Relaxed surfaces of ZrFe3Si2 (P6/mmm)

Miller indices refer to the conventional cell with roughly a = 5.0 Å, c = 3.6 Å. A slab's termination, or an adsorbate's site, needn't be the most stable one. Unless it was free, the lattice is the bulk crystal's, which may come from another functional.

A (20-21) slab (36 Fe, 24 Si and 12 Zr atoms), relaxed in r2SCAN:
72
Lattice="9.0485 0 0 -2.7459 9.5836 0 0 0 26.2431" pbc="T T F"
Zr 0.162 0.045 7.889
Si 3 3.458 8.126
Si 1.704 8.269 8.095
Fe 0.851 2.675 8.443
Fe -0.56 7.766 8.437
Fe 6.004 0.447 8.541
Fe 3.965 7.592 8.533
Si 7.594 2.236 8.605
Fe 5.221 2.699 8.571
Fe 4.482 5.273 8.578
Si 6.275 6.912 8.593
Zr 3.219 0.913 9.4
Zr 1.902 5.746 9.431
Si 6.378 4.423 9.75
Si 4.889 9.181 10.058
Fe 0.169 1.358 10.349
Fe -0.506 3.733 10.289
Fe -1.189 6.15 10.282
Fe -1.878 8.522 10.335
Fe 4.066 3.756 10.362
Fe 2.649 8.539 10.364
Si 1.779 3.122 10.584
Si 0.402 7.874 10.618
Zr 6.292 1.844 11.218
Zr 4.971 6.569 11.214
Si 0.403 5.304 11.845
Si 1.766 0.501 11.874
Fe 7.181 4.652 12.139
Fe 3.329 2.256 12.194
Fe 2.64 4.645 12.211
Fe 1.961 7.044 12.218
Fe 1.28 9.436 12.203
Fe 5.814 9.437 12.205
Si 4.905 4.006 12.538
Si 3.555 8.788 12.509
Zr 0.399 2.703 13.107
Zr -0.962 7.506 13.136
Si 4.931 1.421 13.734
Si 3.582 6.204 13.705
Fe 2.673 0.772 14.038
Fe 7.206 0.774 14.04
Fe 6.525 3.166 14.025
Fe 5.847 5.565 14.032
Fe 5.157 7.954 14.049
Fe 1.305 5.557 14.104
Si 0.418 0.125 14.369
Si -0.965 4.905 14.398
Zr 3.516 3.64 15.029
Zr 2.194 8.366 15.025
Si 8.085 2.336 15.625
Si 6.707 7.087 15.659
Fe 1.316 1.688 15.908
Fe 5.837 1.671 15.88
Fe 4.42 6.453 15.881
Fe -0.731 8.851 15.894
Fe 0.627 4.059 15.96
Fe -0.056 6.477 15.954
Si 3.597 1.028 16.186
Si 2.109 5.787 16.494
Zr 6.583 4.463 16.812
Zr 5.267 9.297 16.843
Si 0.892 7.974 17.638
Fe 5.229 0.179 17.703
Fe 4.522 2.618 17.71
Si 2.211 3.298 17.65
Fe 4.005 4.937 17.665
Fe 3.266 7.51 17.672
Fe -0.002 2.443 17.806
Fe -1.413 7.535 17.8
Si 6.783 1.941 18.148
Si 5.486 6.751 18.117
Zr 2.021 0.581 18.354

A (20-21) slab (18 Fe, 12 Si and 6 Zr atoms, net moment 1.2 μB), relaxed in r2SCAN with the first 14 atoms held:
36
Lattice="4.9846 0 0 2.4923 8.6985 0 0 0 25.6185" pbc="T T F"
Si 2.492 2.564 10.623
Zr 4.985 6.556 11.248
Si 4.985 1.85 11.872
Fe 1.246 3.846 12.185
Fe 3.738 3.846 12.185
Fe 2.492 8.195 12.185
Si 2.492 5.842 12.497
Zr 2.492 1.136 13.122
Si 4.985 5.128 13.746
Fe 4.985 2.775 14.058
Fe 3.738 7.124 14.058
Fe 6.231 7.124 14.058
Si 4.985 0.422 14.371
Zr 2.492 4.414 14.995
Zr 4.985 0.25 7.871
Si 2.492 3.896 8.088
Fe 2.492 1.604 8.443
Fe 3.749 5.895 8.517
Fe 6.22 5.895 8.517
Si 4.985 7.937 8.522
Zr 4.985 3.408 9.403
Si 2.492 7.246 10.016
Fe 1.261 0.546 10.327
Fe 3.724 0.546 10.327
Fe 2.492 4.91 10.342
Si 4.985 8.393 15.644
Fe 1.253 1.709 15.932
Fe 3.732 1.709 15.932
Fe 4.985 6.036 15.896
Si 4.985 3.646 16.387
Zr 2.492 7.596 16.796
Si 2.492 3.08 17.529
Fe 3.665 5.175 17.704
Fe 6.305 5.175 17.704
Fe 2.492 0.734 17.777
Si 4.985 7.132 18.099

A (11-21) slab (30 Fe, 20 Si and 10 Zr atoms), relaxed in r2SCAN:
60
Lattice="8.6336 0 0 0 9.0485 0 0 0 25.4002" pbc="T T F"
Fe 0 9.03 7.625
Si 1.517 1.755 8.445
Si 7.117 1.755 8.445
Si 2.847 6.259 8.455
Si 5.787 6.259 8.455
Fe 2.3 3.985 8.627
Fe 6.333 3.985 8.627
Fe 2.098 8.503 8.563
Fe 6.536 8.503 8.563
Zr 0 6.514 8.749
Zr 4.317 1.954 8.773
Fe 0 3.293 9.536
Fe 4.317 7.792 9.531
Si 2.902 0.395 10.592
Si 5.732 0.395 10.592
Zr 0 0.49 10.63
Fe 2.15 2.669 10.637
Fe 6.484 2.669 10.637
Si 1.418 4.926 10.606
Si 7.216 4.926 10.606
Zr 4.317 4.979 10.585
Fe 2.152 7.196 10.636
Fe 6.481 7.196 10.636
Fe 4.317 1.963 11.681
Fe 0 6.506 11.68
Fe 2.163 1.293 12.698
Fe 6.471 1.293 12.698
Zr 0 3.557 12.7
Si 2.902 3.557 12.7
Si 5.732 3.557 12.7
Fe 2.163 5.82 12.702
Fe 6.47 5.82 12.702
Si 1.436 8.081 12.7
Zr 4.317 8.081 12.7
Si 7.198 8.081 12.7
Fe 0 0.607 13.72
Fe 4.317 5.15 13.719
Zr 4.317 2.134 14.815
Si 1.418 2.187 14.794
Si 7.216 2.187 14.794
Fe 2.15 4.445 14.763
Fe 6.484 4.445 14.763
Zr 0 6.624 14.77
Si 2.902 6.719 14.808
Si 5.732 6.719 14.808
Fe 2.152 8.966 14.765
Fe 6.481 8.966 14.765
Fe 0 3.821 15.864
Fe 4.317 8.37 15.869
Zr 4.317 5.159 16.627
Zr 0 0.6 16.651
Fe 2.301 3.128 16.773
Fe 6.332 3.128 16.773
Fe 2.097 7.659 16.837
Fe 6.536 7.659 16.837
Si 2.848 0.854 16.945
Si 5.786 0.854 16.945
Si 1.517 5.359 16.955
Si 7.117 5.359 16.955
Fe 0 7.132 17.775

A (10-11) slab (24 Fe, 16 Si and 8 Zr atoms), relaxed in r2SCAN:
48
Lattice="4.9846 0 0 0 11.4703 0 0 0 26.3682" pbc="T T F"
Fe 2.492 10.17 7.56
Si 2.492 1.002 7.941
Si 0 6.692 8.024
Fe 1.247 8.564 8.917
Fe 3.737 8.564 8.917
Zr 0 0.091 9.033
Fe 1.228 2.739 8.966
Fe 3.757 2.739 8.966
Zr 2.492 5.989 9.113
Si 0 4.704 9.577
Si 2.492 10.353 9.892
Fe 2.492 1.213 10.382
Fe 0 6.985 10.413
Si 2.492 3.606 10.746
Si 0 9.303 10.824
Zr 0 2.507 11.723
Fe 1.232 5.345 11.736
Fe 3.753 5.345 11.736
Zr 2.492 8.26 11.837
Fe 1.241 11.068 11.788
Fe 3.744 11.068 11.788
Si 2.492 1.378 12.724
Si 0 7.136 12.732
Fe 2.492 3.728 13.138
Fe 0 9.465 13.231
Si 0 0.345 13.645
Si 2.492 6.057 13.637
Zr 0 4.933 14.532
Fe 1.252 2.125 14.58
Fe 3.733 2.125 14.58
Fe 1.26 7.848 14.633
Fe 3.724 7.848 14.633
Zr 2.492 10.686 14.645
Si 2.492 3.89 15.544
Si 0 9.587 15.623
Fe 0 0.51 15.986
Fe 2.492 6.208 15.956
Si 0 2.84 16.477
Si 2.492 8.489 16.792
Zr 2.492 1.631 17.336
Zr 0 7.204 17.255
Fe 1.265 10.455 17.402
Fe 3.72 10.455 17.402
Fe 1.246 4.628 17.452
Fe 3.739 4.628 17.452
Si 2.492 6.501 18.345
Si 0 0.721 18.428
Fe 0 3.023 18.808

A (21-32) slab (54 Fe, 36 Si and 18 Zr atoms), relaxed in r2SCAN:
108
Lattice="11.4703 0 0 4.9719 11.4758 0 0 0 26.1102" pbc="T T F"
Fe 10.883 4.595 7.608
Fe 7.906 10.247 7.554
Si 4.624 0.409 7.667
Si 7.056 6.103 7.756
Fe 9.409 6.403 8.134
Fe 6.941 0.565 8.216
Zr 8.43 3.683 8.375
Zr 10.748 9.394 8.385
Si 9.236 0.944 8.472
Si 11.719 6.75 8.453
Fe 11.008 2.512 8.721
Fe 5.291 2.418 8.78
Fe 7.782 8.182 8.785
Fe 13.436 8.344 8.784
Si 12.886 3.94 8.859
Si 15.321 9.737 8.874
Fe 6.187 9.976 9.318
Fe 3.694 4.18 9.396
Zr 2.646 1.449 9.45
Si 6.03 4.575 9.48
Zr 5.145 7.278 9.473
Si 8.507 10.224 9.817
Fe 11.045 0.28 9.882
Fe 13.513 6.034 9.888
Fe 5.353 0.301 10.023
Fe 7.863 6.043 10.04
Si 7.179 1.852 10.146
Si 9.633 7.593 10.202
Fe 9.482 2.117 10.62
Zr 10.787 5 10.629
Fe 11.955 7.846 10.629
Zr 13.233 10.712 10.584
Si 11.818 2.299 10.946
Si 14.297 8.051 10.971
Fe 2.088 3.909 11.204
Fe 7.814 3.889 11.197
Fe 4.588 9.638 11.21
Si 3.864 5.505 11.349
Fe 10.301 9.608 11.261
Si 6.355 11.212 11.37
Zr 4.996 2.835 11.78
Fe 6.203 5.665 11.785
Fe 8.69 11.413 11.847
Zr 7.487 8.564 11.882
Si 6.055 0.153 12.256
Si 8.546 5.909 12.252
Fe 2.097 1.735 12.43
Fe 7.846 1.719 12.442
Fe 4.59 7.483 12.441
Fe 10.334 7.46 12.484
Si 9.621 3.28 12.65
Si 12.106 9.033 12.666
Zr 10.707 0.651 13.055
Fe 11.949 3.509 13.053
Zr 13.193 6.388 13.055
Fe 14.437 9.268 13.058
Si 2.809 3.744 13.445
Si 5.295 9.496 13.46
Fe 4.581 5.317 13.627
Fe 10.325 5.294 13.67
Fe 12.818 11.042 13.681
Fe 7.07 11.058 13.669
Si 3.888 1.148 13.854
Si 6.37 6.868 13.859
Zr 7.429 4.213 14.229
Fe 6.225 1.364 14.264
Fe 8.713 7.112 14.325
Zr 9.919 9.942 14.331
Si 8.561 1.565 14.741
Fe 4.615 3.169 14.849
Si 11.051 7.272 14.762
Fe 10.328 3.139 14.901
Fe 7.101 8.888 14.914
Fe 12.827 8.868 14.907
Si 12.089 4.726 15.14
Si 14.568 10.478 15.164
Zr 1.682 2.065 15.527
Fe 2.961 4.931 15.482
Zr 4.129 7.777 15.482
Fe 5.433 10.66 15.491
Si 5.283 5.183 15.909
Si 7.737 10.924 15.965
Fe 4.59 1 16.087
Fe 7.053 6.733 16.071
Fe 10.369 1.021 16.229
Fe 12.873 6.743 16.223
Si 6.407 2.553 16.294
Zr 9.771 5.498 16.638
Si 8.885 8.203 16.631
Fe 11.221 8.597 16.715
Zr 12.27 11.328 16.66
Fe 8.728 2.801 16.793
Si 11.064 3.04 17.237
Fe 12.95 4.432 17.327
Fe 7.134 4.595 17.326
Si 13.499 8.837 17.252
Fe 9.625 10.359 17.33
Fe 15.377 10.264 17.389
Si 0.707 0.357 17.638
Zr 4.166 3.383 17.725
Si 3.196 6.027 17.658
Zr 6.486 9.094 17.736
Fe 3.001 0.738 17.892
Fe 5.507 6.374 17.977
Si 5.319 0.892 18.443
Si 7.86 6.674 18.355
Fe 4.033 8.182 18.503
Fe 7.01 2.529 18.557
